Relaxed structures from a DFT study of an O vacancy near the interface of amorphous HfO2 on amorphous InGaZnO4

They can include metastable forms and reference structures, such as a clean host or a free molecule. Learned potentials proposed many of the starting structures, and made any amorphous part.

A reaction's end (Ga20HHf40In20O159Zn20, charge +1), relaxed in HSE06:
260
Lattice="11 0 0 0 11 0 0 0 26.3517" pbc="T T T"
O 7.896 1.107 0.048
O 6.04 8.458 0.093
In 1.695 9.387 0.23
O 4.325 5.767 0.424
O 5.191 0.13 0.483
Ga 0.827 4.366 0.726
O 3.404 8.338 0.661
In 9.573 2.131 0.926
O 10.37 5.644 0.859
Zn 5.228 2.062 1.014
O 0.174 8.016 1.134
O 7.659 9.812 1.507
O 7.172 5.447 1.646
Zn 6.958 7.511 1.56
In 4.847 9.598 1.81
In 1.897 1.071 1.941
In 9.695 9.569 1.886
O 0.754 10.323 1.877
O 0.743 2.853 1.983
O 1.812 5.393 1.998
Zn 7.268 0.617 2.075
O 3.652 2.192 2.229
Ga 8.984 5.523 2.191
In 3.595 6.653 2.161
O 8.752 7.456 2.313
O 6.599 2.435 2.405
Ga 0.627 6.81 2.475
O 9.226 3.687 2.615
O 9.258 0.881 2.664
O 5.32 7.761 2.752
O 3.234 10.48 2.83
Zn 2.972 3.84 2.89
Zn 6.186 4.245 2.853
O 1.984 7.843 3.13
O 5.869 10.848 3.407
O 4.531 4.951 3.481
O 10.446 5.942 3.623
Ga 1.687 9.641 3.575
Zn 4.276 0.974 3.72
In 0.102 3.875 3.777
Zn 8.174 2.46 3.854
O 10.262 9.283 3.938
O 1.251 0.595 4.11
O 7.612 5.924 4.503
In 9.065 7.581 4.506
In 10.216 0.356 4.591
O 2 3.993 4.574
In 5.746 7.069 4.671
Ga 6.836 10.313 4.847
O 3.661 6.806 5.034
O 7.213 8.564 4.981
O 10.191 2.615 5.128
O 6.831 3.168 5.126
O 8.201 0.573 5.228
O 3.78 1.712 5.435
O 2.112 9.434 5.446
In 3.601 4.796 5.587
Ga 7.251 4.763 5.887
In 2.074 0.584 6.094
Zn 5.493 2.072 6.122
Ga 3.027 8.028 6.194
O 5.607 5.52 6.33
O 6.02 0.032 6.352
O 9.918 7.482 6.433
O 0.016 10.747 6.488
Zn 0.374 8.796 6.694
O 4.75 8.484 6.788
Ga 10.636 3.013 6.872
Ga 7.816 0.89 7.068
O 0.136 4.727 7.257
O 8.364 4.852 7.345
O 1.805 7.442 7.417
Ga 9.811 6.017 7.496
O 1.032 1.919 7.561
O 3.184 4.371 7.628
Ga 4.954 10.13 7.556
O 9.241 2.107 7.724
Zn 5.648 6.98 7.661
O 6.537 2.103 7.792
O 3.233 10.788 7.777
O 8.588 10.536 8.038
Zn 1.698 5.646 8.134
In 10.478 0.4 8.443
O 7.256 7.273 8.668
Zn 2.256 2.7 8.763
O 0.691 9.56 8.8
In 7.817 3.4 8.905
O 5.905 10.339 9.093
Ga 4.323 4.524 9.2
O 4.561 6.422 9.156
O 10.49 6.52 9.216
In 7.707 9.161 9.24
Ga 2.44 10.042 9.278
Zn 5.661 1.364 9.521
O 4.033 2.66 9.517
O 6.157 4.442 9.805
Ga 0.093 8.178 9.871
O 3.705 8.916 10.017
O 9.367 3.954 10.134
O 2.458 5.464 10.081
O 10.12 0.925 10.439
In 6.423 6.433 10.444
O 9.446 8.762 10.414
O 2.097 0.302 10.511
O 7.329 2.011 10.493
Ga 3.291 7.128 10.491
O 1.482 2.92 10.665
Ga 9.757 5.637 10.713
O 1.49 7.929 11.064
O 6.424 8.654 11.052
O 4.985 0.642 11.241
Ga 4.886 9.825 11.175
In 10.514 2.812 11.403
In 3.287 1.797 11.465
O 8.267 6.305 11.506
Zn 0.549 0.122 11.576
In 8.156 0.361 11.567
Ga 1.892 4.5 11.623
O 0.083 5.031 11.833
O 4.657 6.653 11.761
Zn 6.7 3.041 11.987
H 6.726 8.393 11.959
O 3.624 3.878 12.054
In 9.05 8.5 12.453
O 10.981 9.679 12.699
Ga 4.548 5.204 12.846
O 4.449 9.425 12.926
O 10.813 1.521 13.016
Ga 1.115 8.141 12.953
O 7.296 1.552 13.131
O 6.252 4.473 13.143
O 2.644 1.008 13.309
O 10.493 7.226 13.262
O 2.099 6.549 13.391
O 7.366 7.802 13.428
O 1.371 3.822 13.519
Zn 7.891 5.799 13.544
O 9.423 4.573 13.998
Zn 5.701 8.433 13.952
Zn 10.204 10.848 14.001
Hf 0.25 5.497 14.078
Zn 3.293 10.334 14.146
Hf 1.378 2.072 14.432
O 1.891 8.794 14.62
O 4.316 5.559 14.659
Hf 7.095 1.163 15.005
O 8.76 0.016 15.263
O 5.411 2.369 15.337
Hf 3.003 7.115 15.257
O 0.488 0.289 15.483
Hf 5.675 4.352 15.48
O 7.353 5.316 15.537
O 4.755 8.17 15.554
O 1.708 5.622 15.847
O 5.809 10.819 15.81
O 2.716 2.518 15.926
O 8.272 2.504 15.889
O 0.001 2.814 15.869
O 10.284 6.056 15.865
O 3.098 10.735 16.048
Hf 9.143 4.404 16.115
Hf 9.854 1.242 16.547
Hf 4.296 1.221 16.691
Hf 1.28 9.746 16.682
O 7.487 7.884 16.947
O 2.348 7.889 17.108
O 10.748 8.298 17.127
Hf 5.917 9.146 17.081
O 5.401 4.522 17.401
Hf 0.583 6.448 17.413
Hf 1.66 3.367 17.492
O 10.823 4.366 17.64
O 10.173 10.648 17.76
O 8.266 4.745 17.93
O 5.808 1.609 18.047
Hf 8.973 8.765 18.131
Hf 6.747 6.19 18.233
O 5.109 7.611 18.159
O 9.245 2.001 18.317
O 3.393 2.352 18.325
O 7.421 10.129 18.307
O 2.014 10.318 18.392
O 4.759 10.208 18.491
O 2.052 5.168 18.56
O 0.918 1.977 18.663
Hf 3.447 8.595 19.072
Hf 5.178 3.332 19.188
Hf 9.749 3.803 19.273
O 10.552 6.21 19.304
O 8.117 7.269 19.296
Hf 6.233 0.359 19.715
Hf 9.801 0.473 19.659
Hf 2.504 0.887 19.745
O 1.618 7.823 19.706
O 5.792 5.379 19.784
O 9.97 9.191 19.902
O 6.777 2.591 20.21
O 4.51 1.35 20.405
Hf 1.331 5.814 20.357
O 8.566 4.804 20.505
O 2.93 9.997 20.637
O 8.1 0.128 20.691
O 0.55 0.262 20.69
O 0.329 4.114 20.722
O 4.189 7.703 20.726
O 9.693 2.234 20.756
O 4.121 3.903 20.812
Hf 9.23 6.665 20.947
Hf 0.752 9.178 21.062
O 2.233 2.103 21.394
O 5.963 10.014 21.439
Hf 4.624 5.798 21.617
O 0.113 7.104 21.743
Hf 7.481 3.646 21.784
Hf 0.343 2.336 21.904
O 7.936 7.879 21.883
O 2.491 5.975 21.977
Hf 4.094 2.404 22.336
O 6.463 5.297 22.321
Hf 4.155 9.288 22.281
Hf 7.878 9.837 22.326
O 10.071 9.632 22.533
O 2.053 8.739 22.612
O 8.895 5.633 22.844
O 4 0.296 22.857
O 6.138 2.499 22.91
O 5.064 7.467 23.113
O 8.72 2.931 23.221
O 4.114 4.352 23.221
Hf 1.503 7.009 23.443
O 0.573 0.893 23.464
O 0.393 3.471 23.554
Hf 7.217 6.804 23.581
O 8.493 0.189 23.948
O 7.233 8.86 24.071
O 3.234 2.183 24.315
Hf 9.665 4.466 24.35
Hf 10.367 10.471 24.357
O 3.942 9.338 24.512
O 6.104 0.377 24.588
Hf 7.332 2.026 24.556
O 0.056 6.082 24.574
O 2.92 6.4 24.694
Hf 4.112 0.308 24.882
O 5.862 5.925 24.9
O 0.593 8.69 24.891
Hf 1.178 2.102 25.02
Hf 3.946 4.4 25.182
O 8.476 6.441 25.234
Hf 4.54 7.48 25.316
O 8.173 3.681 25.531
O 5.504 3.145 25.777
Hf 7.257 10.072 25.776
O 10.794 0.81 25.926
O 10.683 3.351 25.943
Hf 10.14 7.337 25.852
O 9.278 9.3 25.858
O 2.204 3.748 26.008
O 2.374 0.443 26.137
Zn 6.775 4.831 26.219
